Relaxed structures: ScMo2Al4

In ScMo2Al4, a fraction x of the Al atoms was replaced by In. Every composition used one cell of 7 atoms with 4 of these sites, and the atoms and the lattice relaxed.

ScMo2Al4 (I4/mmm), relaxed in PBEsol (our DFT code):
{"group": "I4/mmm", "cell": {"a": 6.576, "c": 5.275}, "sites": [["Al", "8h", 0.1974, 0.1974, 0.5], ["Mo", "4d", 0, 0.5, 0.25], ["Sc", "2a", 0, 0, 0]]}

ScMo2Al4 (I4/mmm), relaxed in MS0 (VASP):
{"group": "I4/mmm", "cell": {"a": 6.602, "c": 5.316}, "sites": [["Al", "8h", 0.1967, 0.1967, 0.5], ["Mo", "4d", 0, 0.5, 0.25], ["Sc", "2a", 0, 0, 0]]}

ScMo2Al4 (I4/mmm), relaxed in HSE06 (our DFT code):
{"group": "I4/mmm", "cell": {"a": 6.586, "c": 5.286}, "sites": [["Al", "8h", 0.1961, 0.1961, 0.5], ["Mo", "4d", 0, 0.5, 0.25], ["Sc", "2a", 0, 0, 0]]}

ScMo2Al4 (I4/mmm), relaxed in HISS (our DFT code):
{"group": "I4/mmm", "cell": {"a": 6.567, "c": 5.273}, "sites": [["Al", "8h", 0.1958, 0.1958, 0.5], ["Mo", "4d", 0, 0.5, 0.25], ["Sc", "2a", 0, 0, 0]]}

ScMo2Al4 (I4/mmm), relaxed in LDA (CP2K):
{"group": "I4/mmm", "cell": {"a": 6.497, "c": 5.229}, "sites": [["Al", "8h", 0.1973, 0.1973, 0.5], ["Mo", "4d", 0, 0.5, 0.25], ["Sc", "2a", 0, 0, 0]]}

ScMo2Al3In (Fmm2), relaxed in PBEsol (our DFT code):
{"group": "Fmm2", "cell": {"a": 5.343, "b": 9.601, "c": 9.324}, "sites": [["Al", "4a", 0, 0, 0.6885], ["Al", "8c", 0, 0.2082, 0.5018], ["In", "4a", 0, 0, 0.3122], ["Mo", "8b", 0.25, 0.25, 0.2476], ["Sc", "4a", 0, 0, 0.0004]]}

ScMo2Al3In (Fmm2), relaxed in HSE06 (our DFT code):
{"group": "Fmm2", "cell": {"a": 5.356, "b": 9.637, "c": 9.336}, "sites": [["Al", "4a", 0, 0, 0.6867], ["Al", "8c", 0, 0.2077, 0.5018], ["In", "4a", 0, 0, 0.3141], ["Mo", "8b", 0.25, 0.25, 0.2472], ["Sc", "4a", 0, 0, 0.0012]]}

ScMo2Al2In2 (Imm2), relaxed in PBEsol (our DFT code):
{"group": "Imm2", "cell": {"a": 5.422, "b": 6.838, "c": 6.785}, "sites": [["Al", "4d", 0, 0.3046, 0.7028], ["In", "4d", 0, 0.2964, 0.3013], ["Mo", "4c", 0.2493, 0.5, 0.999], ["Sc", "2a", 0, 0, 0.9939]]}

ScMo2Al2In2 (Imm2), relaxed in MS0 (VASP):
{"group": "Imm2", "cell": {"a": 5.443, "b": 6.867, "c": 6.818}, "sites": [["Al", "4d", 0, 0.3046, 0.702], ["In", "4d", 0, 0.2983, 0.302], ["Mo", "4c", 0.2493, 0.5, 0.9972], ["Sc", "2a", 0, 0, 0.9977]]}

ScMo2Al2In2 (Imm2), relaxed in HSE06 (our DFT code):
{"group": "Imm2", "cell": {"a": 5.437, "b": 6.863, "c": 6.813}, "sites": [["Al", "4d", 0, 0.3059, 0.702], ["In", "4d", 0, 0.2975, 0.3026], ["Mo", "4c", 0.2487, 0.5, 0.9982], ["Sc", "2a", 0, 0, 0.9945]]}

ScMo2Al2In2 (Imm2), relaxed in HISS (our DFT code):
{"group": "Imm2", "cell": {"a": 5.422, "b": 6.842, "c": 6.788}, "sites": [["Al", "4d", 0, 0.3059, 0.7016], ["In", "4d", 0, 0.2985, 0.3029], ["Mo", "4c", 0.249, 0.5, 0.9975], ["Sc", "2a", 0, 0, 0.9958]]}

ScMo2Al2In2 (Imm2), relaxed in LDA (CP2K):
{"group": "Imm2", "cell": {"a": 5.382, "b": 6.781, "c": 6.72}, "sites": [["Al", "4d", 0, 0.3047, 0.7031], ["In", "4d", 0, 0.2961, 0.3013], ["Mo", "4c", 0.2492, 0.5, 0.9987], ["Sc", "2a", 0, 0, 0.9938]]}

ScMo2AlIn3 (Fmm2), relaxed in PBEsol (our DFT code):
{"group": "Fmm2", "cell": {"a": 5.498, "b": 9.659, "c": 9.89}, "sites": [["Al", "4a", 0, 0, 0.7081], ["In", "4a", 0, 0, 0.2855], ["In", "8c", 0, 0.1915, 0.5045], ["Mo", "8b", 0.25, 0.25, 0.2529], ["Sc", "4a", 0, 0, 0.9916]]}

ScMo2AlIn3 (Fmm2), relaxed in HSE06 (our DFT code):
{"group": "Fmm2", "cell": {"a": 5.514, "b": 9.691, "c": 9.955}, "sites": [["Al", "4a", 0, 0, 0.7072], ["In", "4a", 0, 0, 0.2848], ["In", "8c", 0, 0.1896, 0.5054], ["Mo", "8b", 0.25, 0.25, 0.2542], ["Sc", "4a", 0, 0, 0.9889]]}

ScMo2In4 (I4/mmm), relaxed in PBEsol (our DFT code):
{"group": "I4/mmm", "cell": {"a": 7.012, "c": 5.59}, "sites": [["In", "8h", 0.2034, 0.2034, 0.5], ["Mo", "4d", 0, 0.5, 0.25], ["Sc", "2a", 0, 0, 0]]}

ScMo2In4 (I4/mmm), relaxed in MS0 (VASP):
{"group": "I4/mmm", "cell": {"a": 7.046, "c": 5.612}, "sites": [["In", "8h", 0.2029, 0.2029, 0.5], ["Mo", "4d", 0, 0.5, 0.25], ["Sc", "2a", 0, 0, 0]]}

ScMo2In4 (I4/mmm), relaxed in HSE06 (our DFT code):
{"group": "I4/mmm", "cell": {"a": 7.051, "c": 5.614}, "sites": [["In", "8h", 0.2028, 0.2028, 0.5], ["Mo", "4d", 0, 0.5, 0.25], ["Sc", "2a", 0, 0, 0]]}

ScMo2In4 (I4/mmm), relaxed in HISS (our DFT code):
{"group": "I4/mmm", "cell": {"a": 7.026, "c": 5.595}, "sites": [["In", "8h", 0.2021, 0.2021, 0.5], ["Mo", "4d", 0, 0.5, 0.25], ["Sc", "2a", 0, 0, 0]]}

ScMo2In4 (I4/mmm), relaxed in LDA (CP2K):
{"group": "I4/mmm", "cell": {"a": 6.955, "c": 5.559}, "sites": [["In", "8h", 0.2039, 0.2039, 0.5], ["Mo", "4d", 0, 0.5, 0.25], ["Sc", "2a", 0, 0, 0]]}
